Relaxed crystal structures

ThC (P63/mmc), relaxed in PBEsol:
{"group": "P6_3/mmc", "cell": {"a": 3.71, "c": 18.551}, "sites": [["Th", "2a", 0, 0, 0], ["Th", "4f", "1/3", "2/3", 0.166], ["C", "2b", 0, 0, 0.25], ["C", "4f", "1/3", "2/3", 0.5835]]}

Th2ScC2As (P63/mmc), relaxed in r2SCAN:
{"group": "P6_3/mmc", "cell": {"a": 3.807, "c": 19.194}, "sites": [["Sc", "2a", 0, 0, 0], ["Th", "4f", "1/3", "2/3", 0.1404], ["As", "2b", 0, 0, 0.25], ["C", "4f", "1/3", "2/3", 0.5739]]}

Pa3C2As (P63/mmc), relaxed in r2SCAN:
{"group": "P6_3/mmc", "cell": {"a": 3.712, "c": 19.096}, "sites": [["Pa", "2a", 0, 0, 0], ["Pa", "4f", "1/3", "2/3", 0.144], ["As", "2b", 0, 0, 0.25], ["C", "4f", "1/3", "2/3", 0.5792]]}

Hf3HgC2 (P63/mmc), relaxed in r2SCAN:
{"group": "P6_3/mmc", "cell": {"a": 3.303, "c": 19.884}, "sites": [["Hf", "2a", 0, 0, 0], ["Hf", "4f", "1/3", "2/3", 0.1284], ["Hg", "2b", 0, 0, 0.25], ["C", "4f", "1/3", "2/3", 0.5698]]}

Zr3C2Te (P63/mmc), relaxed in r2SCAN:
{"group": "P6_3/mmc", "cell": {"a": 3.483, "c": 18.745}, "sites": [["Zr", "2a", 0, 0, 0], ["Zr", "4f", "1/3", "2/3", 0.1333], ["Te", "2b", 0, 0, 0.25], ["C", "4f", "1/3", "2/3", 0.5737]]}

Zr3C2Po (P63/mmc), relaxed in r2SCAN:
{"group": "P6_3/mmc", "cell": {"a": 3.5, "c": 19.19}, "sites": [["Zr", "2a", 0, 0, 0], ["Zr", "4f", "1/3", "2/3", 0.1289], ["Po", "2b", 0, 0, 0.25], ["C", "4f", "1/3", "2/3", 0.5723]]}

HfZr2C2Te (P63/mmc), relaxed in r2SCAN:
{"group": "P6_3/mmc", "cell": {"a": 3.461, "c": 18.693}, "sites": [["Hf", "2a", 0, 0, 0], ["Zr", "4f", "1/3", "2/3", 0.1327], ["Te", "2b", 0, 0, 0.25], ["C", "4f", "1/3", "2/3", 0.5715]]}

Zr3C2Te (R-3m), relaxed in r2SCAN:
{"group": "R-3m", "cell": {"a": 3.484, "c": 56.24}, "sites": [["C", "3a", 0, 0, 0], ["C", "3b", 0, 0, 0.5], ["C", "6c", 0, 0, 0.1183], ["Zr", "6c", 0, 0, 0.3546], ["Zr", "6c", 0, 0, 0.4321], ["Zr", "6c", 0, 0, 0.8107], ["Te", "6c", 0, 0, 0.7265]]}

Zr3C2Te (R-3m), relaxed in r2SCAN:
{"group": "R-3m", "cell": {"a": 3.399, "c": 64.523}, "sites": [["Zr", "6c", 0, 0, 0.3557], ["C", "6c", 0, 0, 0.7073], ["Zr", "6c", 0, 0, 0.0622], ["C", "6c", 0, 0, 0.4173], ["Zr", "6c", 0, 0, 0.7687], ["Te", "6c", 0, 0, 0.1369]]}
